Relaxed structures from a DFT study of SiH4 adsorbed on β-Si3N4(0001) with 6.0 Si-H and 6.0 NH per nm²

They can include metastable forms and reference structures, such as a clean host or a free molecule. Learned potentials proposed many of the starting structures, and made any amorphous part.

A slab (H40N60Si46), relaxed in r2SCAN+rVV10 with the first 60 atoms held:
146
Lattice="13.1581 0 0 -6.5791 11.3953 0 0 0 25" pbc="T T F"
H 10.907 0.976 5
H 6.859 1.361 5
H 1.971 1.461 5
H 4.328 4.775 5
H 0.28 5.159 5
H 8.55 5.26 5
H -2.251 8.573 5
H 6.859 8.957 5
H 1.971 9.058 5
H 4.546 1.866 5.36
H -0.657 2.727 5.36
H 9.268 3.005 5.359
H -2.033 5.664 5.36
H 5.922 6.525 5.36
H 2.689 6.803 5.359
H 4.546 9.463 5.36
H -0.657 10.323 5.36
H -3.89 10.602 5.359
N 8.772 0 6.197
Si 10.487 0.212 6.197
Si 7.731 1.379 6.197
Si 1.52 2.207 6.197
N -0.203 2.392 6.197
N 4.609 2.426 6.197
N 8.752 2.779 6.197
N 2.193 3.798 6.197
Si 3.908 4.011 6.197
Si 1.152 5.177 6.197
Si 8.099 6.006 6.197
N -1.97 6.225 6.197
N 6.376 6.191 6.197
N 2.173 6.577 6.197
N -4.386 7.597 6.197
Si -2.672 7.809 6.197
Si 7.731 8.975 6.197
Si 1.52 9.804 6.197
N -0.203 9.989 6.197
N 4.609 10.023 6.197
N -4.406 10.375 6.197
N 4.386 0 7.649
N 10.985 1.02 7.649
N 1.97 1.372 7.649
N 6.782 1.406 7.649
Si 5.059 1.591 7.649
Si -1.152 2.42 7.649
Si 9.251 3.586 7.649
N -2.193 3.799 7.649
N 4.406 4.818 7.649
N 0.203 5.205 7.649
N 8.549 5.171 7.649
Si -1.52 5.389 7.649
Si 5.427 6.218 7.649
Si 2.672 7.384 7.649
N 4.386 7.597 7.649
N -2.173 8.617 7.649
N 1.97 8.969 7.649
N 6.782 9.003 7.649
Si 5.059 9.188 7.649
Si -1.152 10.017 7.649
Si -3.908 11.183 7.649
N 8.772 0 9.112
Si 10.488 0.202 9.094
Si 7.739 1.386 9.094
Si 1.509 2.211 9.094
N -0.218 2.393 9.103
N 4.616 2.413 9.104
N 8.76 2.791 9.103
N 2.193 3.799 9.112
Si 3.909 4 9.094
Si 1.16 5.184 9.094
Si 8.088 6.01 9.094
N -1.963 6.212 9.103
N 6.36 6.191 9.104
N 2.181 6.589 9.104
N -4.386 7.597 9.111
Si -2.67 7.798 9.094
Si 7.739 8.982 9.094
Si 1.509 9.808 9.094
N -0.218 9.99 9.104
N 4.616 10.01 9.104
N -4.398 10.388 9.104
N 10.963 1.022 10.533
N 1.984 1.39 10.533
N 6.792 1.387 10.534
N 4.383 4.82 10.534
N 0.212 5.186 10.533
N 8.561 5.188 10.534
N -2.194 8.618 10.534
N 1.982 8.987 10.534
N 6.792 8.983 10.534
Si 5.077 1.591 10.569
Si -1.161 2.406 10.567
Si 9.242 3.601 10.568
Si -1.504 5.389 10.568
Si 5.418 6.204 10.569
Si 2.663 7.4 10.568
Si 5.077 9.187 10.568
Si -1.161 10.002 10.568
Si -3.915 11.198 10.568
N 4.386 0 10.683
N -2.193 3.799 10.68
N 4.386 7.597 10.684
N -0.143 2.363 11.948
Si 10.475 0.254 12.007
Si 7.701 1.349 12.007
Si 1.561 2.196 12.007
N 4.605 2.492 11.953
N 8.698 2.742 11.952
Si 3.896 4.052 12.008
Si 1.121 5.146 12.006
Si 8.14 5.995 12.007
N 6.434 6.161 11.953
N -1.977 6.289 11.952
N 2.118 6.54 11.953
Si -2.683 7.85 12.007
Si 7.701 8.945 12.007
Si 1.562 9.794 12.007
N -0.144 9.96 11.953
N 4.605 10.089 11.953
N -4.46 10.339 11.952
N 8.773 0.001 12.159
N 2.192 3.798 12.16
N -4.386 7.597 12.159
H 4.554 1.936 12.796
H -0.598 2.695 12.789
H 9.214 2.972 12.793
H -2.053 5.723 12.787
H 5.979 6.483 12.796
H 2.626 6.773 12.796
H 4.553 9.533 12.796
H -0.6 10.282 12.796
H -3.954 10.573 12.796
H 10.946 1.04 13.171
H 2.007 1.396 13.17
H 6.785 1.362 13.17
H 4.366 4.839 13.17
H 0.205 5.163 13.17
H 8.587 5.195 13.17
H -2.213 8.637 13.17
H 2.008 8.993 13.17
H 6.785 8.96 13.17
H 10.94 3.827 13.895
H -0.386 3.042 15.241
Si -1.665 3.787 15.273
H -1.439 5.174 15.737
H 10.525 3.099 16.157

A slab (H40N60Si46), relaxed in r2SCAN+rVV10 with the first 60 atoms held:
146
Lattice="13.1581 0 0 -6.5791 11.3953 0 0 0 25" pbc="T T F"
H 10.907 0.976 5
H 6.859 1.361 5
H 1.971 1.461 5
H 4.328 4.775 5
H 0.28 5.159 5
H 8.55 5.26 5
H -2.251 8.573 5
H 6.859 8.957 5
H 1.971 9.058 5
H 4.546 1.866 5.36
H -0.657 2.727 5.36
H 9.268 3.005 5.359
H -2.033 5.664 5.36
H 5.922 6.525 5.36
H 2.689 6.803 5.359
H 4.546 9.463 5.36
H -0.657 10.323 5.36
H -3.89 10.602 5.359
N 8.772 0 6.197
Si 10.487 0.212 6.197
Si 7.731 1.379 6.197
Si 1.52 2.207 6.197
N -0.203 2.392 6.197
N 4.609 2.426 6.197
N 8.752 2.779 6.197
N 2.193 3.798 6.197
Si 3.908 4.011 6.197
Si 1.152 5.177 6.197
Si 8.099 6.006 6.197
N -1.97 6.225 6.197
N 6.376 6.191 6.197
N 2.173 6.577 6.197
N -4.386 7.597 6.197
Si -2.672 7.809 6.197
Si 7.731 8.975 6.197
Si 1.52 9.804 6.197
N -0.203 9.989 6.197
N 4.609 10.023 6.197
N -4.406 10.375 6.197
N 4.386 0 7.649
N 10.985 1.02 7.649
N 1.97 1.372 7.649
N 6.782 1.406 7.649
Si 5.059 1.591 7.649
Si -1.152 2.42 7.649
Si 9.251 3.586 7.649
N -2.193 3.799 7.649
N 4.406 4.818 7.649
N 0.203 5.205 7.649
N 8.549 5.171 7.649
Si -1.52 5.389 7.649
Si 5.427 6.218 7.649
Si 2.672 7.384 7.649
N 4.386 7.597 7.649
N -2.173 8.617 7.649
N 1.97 8.969 7.649
N 6.782 9.003 7.649
Si 5.059 9.188 7.649
Si -1.152 10.017 7.649
Si -3.908 11.183 7.649
N 8.772 0 9.112
Si 10.488 0.202 9.094
Si 7.739 1.385 9.094
Si 1.509 2.211 9.094
N -0.219 2.393 9.104
N 4.616 2.413 9.103
N 8.76 2.791 9.104
N 2.193 3.798 9.112
Si 3.909 4 9.094
Si 1.16 5.184 9.094
Si 8.088 6.01 9.094
N -1.963 6.211 9.104
N 6.361 6.191 9.104
N 2.181 6.59 9.104
N -4.386 7.597 9.112
Si -2.67 7.798 9.094
Si 7.739 8.983 9.094
Si 1.509 9.808 9.094
N -0.218 9.989 9.104
N 4.616 10.01 9.104
N -4.399 10.388 9.103
N 10.963 1.021 10.534
N 1.982 1.389 10.533
N 6.792 1.387 10.533
N 4.383 4.821 10.533
N 0.213 5.185 10.534
N 8.561 5.189 10.534
N -2.194 8.618 10.534
N 1.982 8.987 10.534
N 6.792 8.984 10.534
Si 5.076 1.591 10.567
Si -1.161 2.405 10.568
Si 9.242 3.601 10.568
Si -1.502 5.389 10.568
Si 5.418 6.204 10.568
Si 2.663 7.4 10.568
Si 5.076 9.188 10.568
Si -1.161 10.002 10.569
Si -3.916 11.197 10.568
N 4.386 0 10.681
N -2.193 3.798 10.684
N 4.386 7.597 10.683
N 4.605 2.493 11.95
Si 10.475 0.254 12.007
Si 7.7 1.348 12.007
Si 1.561 2.197 12.005
N -0.144 2.362 11.953
N 8.697 2.742 11.952
Si 3.897 4.052 12.007
Si 1.122 5.146 12.008
Si 8.14 5.995 12.007
N 6.434 6.162 11.952
N -1.974 6.29 11.953
N 2.119 6.54 11.953
Si -2.683 7.85 12.007
Si 7.701 8.945 12.007
Si 1.56 9.793 12.007
N -0.145 9.961 11.953
N 4.604 10.089 11.953
N -4.46 10.338 11.951
N 8.772 0 12.159
N 2.193 3.798 12.16
N -4.386 7.597 12.159
H 4.551 1.933 12.791
H -0.599 2.687 12.796
H 9.204 2.976 12.796
H -2.026 5.734 12.796
H 5.979 6.483 12.796
H 2.625 6.774 12.796
H 4.554 9.533 12.796
H -0.601 10.293 12.793
H -3.929 10.553 12.786
H 10.945 1.04 13.17
H 2.006 1.394 13.168
H 6.784 1.364 13.171
H 4.367 4.838 13.17
H 0.206 5.16 13.17
H 8.586 5.194 13.17
H -2.212 8.636 13.171
H 2.007 8.993 13.17
H 6.784 8.958 13.169
H -2.182 11.369 13.883
Si 4.023 0.366 15.267
H 3.987 1.845 15.342
H -3.891 11.198 15.574
H -1.544 11.226 16.206

A slab (H40N60Si46), relaxed in r2SCAN+rVV10 with the first 60 atoms held:
146
Lattice="13.1581 0 0 -6.5791 11.3953 0 0 0 25" pbc="T T F"
H 10.907 0.976 5
H 6.859 1.361 5
H 1.971 1.461 5
H 4.328 4.775 5
H 0.28 5.159 5
H 8.55 5.26 5
H -2.251 8.573 5
H 6.859 8.957 5
H 1.971 9.058 5
H 4.546 1.866 5.36
H -0.657 2.727 5.36
H 9.268 3.005 5.359
H -2.033 5.664 5.36
H 5.922 6.525 5.36
H 2.689 6.803 5.359
H 4.546 9.463 5.36
H -0.657 10.323 5.36
H -3.89 10.602 5.359
N 8.772 0 6.197
Si 10.487 0.212 6.197
Si 7.731 1.379 6.197
Si 1.52 2.207 6.197
N -0.203 2.392 6.197
N 4.609 2.426 6.197
N 8.752 2.779 6.197
N 2.193 3.798 6.197
Si 3.908 4.011 6.197
Si 1.152 5.177 6.197
Si 8.099 6.006 6.197
N -1.97 6.225 6.197
N 6.376 6.191 6.197
N 2.173 6.577 6.197
N -4.386 7.597 6.197
Si -2.672 7.809 6.197
Si 7.731 8.975 6.197
Si 1.52 9.804 6.197
N -0.203 9.989 6.197
N 4.609 10.023 6.197
N -4.406 10.375 6.197
N 4.386 0 7.649
N 10.985 1.02 7.649
N 1.97 1.372 7.649
N 6.782 1.406 7.649
Si 5.059 1.591 7.649
Si -1.152 2.42 7.649
Si 9.251 3.586 7.649
N -2.193 3.799 7.649
N 4.406 4.818 7.649
N 0.203 5.205 7.649
N 8.549 5.171 7.649
Si -1.52 5.389 7.649
Si 5.427 6.218 7.649
Si 2.672 7.384 7.649
N 4.386 7.597 7.649
N -2.173 8.617 7.649
N 1.97 8.969 7.649
N 6.782 9.003 7.649
Si 5.059 9.188 7.649
Si -1.152 10.017 7.649
Si -3.908 11.183 7.649
N 8.772 0 9.112
Si 10.488 0.202 9.094
Si 7.739 1.386 9.094
Si 1.509 2.211 9.094
N -0.219 2.393 9.104
N 4.616 2.413 9.103
N 8.76 2.791 9.104
N 2.193 3.798 9.112
Si 3.909 4 9.094
Si 1.16 5.184 9.094
Si 8.088 6.01 9.094
N -1.963 6.211 9.104
N 6.361 6.191 9.104
N 2.181 6.589 9.104
N -4.386 7.597 9.112
Si -2.67 7.799 9.094
Si 7.739 8.983 9.094
Si 1.509 9.808 9.094
N -0.218 9.989 9.103
N 4.616 10.01 9.104
N -4.399 10.388 9.103
N 10.963 1.022 10.534
N 1.982 1.39 10.534
N 6.792 1.387 10.534
N 4.384 4.821 10.533
N 0.213 5.185 10.534
N 8.561 5.189 10.534
N -2.195 8.618 10.534
N 1.983 8.987 10.533
N 6.791 8.983 10.533
Si 5.076 1.591 10.568
Si -1.161 2.405 10.568
Si 9.242 3.601 10.568
Si -1.503 5.389 10.568
Si 5.418 6.204 10.568
Si 2.663 7.4 10.568
Si 5.076 9.187 10.568
Si -1.16 10.002 10.568
Si -3.916 11.197 10.568
N 4.386 0 10.681
N -2.193 3.799 10.684
N 4.386 7.597 10.683
Si 10.475 0.254 12.007
Si 7.701 1.348 12.007
Si 1.561 2.197 12.007
N -0.145 2.363 11.953
N 4.605 2.493 11.95
N 8.697 2.742 11.953
Si 3.896 4.053 12.007
Si 1.122 5.147 12.007
Si 8.14 5.995 12.007
N 6.434 6.162 11.952
N -1.974 6.291 11.953
N 2.119 6.54 11.952
Si -2.683 7.851 12.007
Si 7.7 8.945 12.007
Si 1.561 9.793 12.007
N -0.144 9.96 11.951
N 4.604 10.089 11.952
N -4.461 10.338 11.951
N 8.772 0 12.159
N 2.193 3.798 12.159
N -4.386 7.597 12.159
H 4.54 1.931 12.79
H -0.601 2.686 12.796
H 9.205 2.976 12.796
H -2.026 5.734 12.796
H 5.978 6.483 12.796
H 2.625 6.775 12.796
H 4.554 9.533 12.796
H -0.599 10.295 12.79
H -3.942 10.563 12.79
H 10.945 1.04 13.17
H 2.006 1.396 13.172
H 6.785 1.363 13.172
H 4.365 4.84 13.169
H 0.205 5.161 13.17
H 8.586 5.195 13.17
H -2.213 8.637 13.172
H 2.008 8.993 13.17
H 6.784 8.958 13.169
H 4.387 0.001 13.742
Si 4.359 0.031 15.226
H 4.37 1.445 15.669
H -1.025 10.717 15.737
H -3.456 10.752 15.688
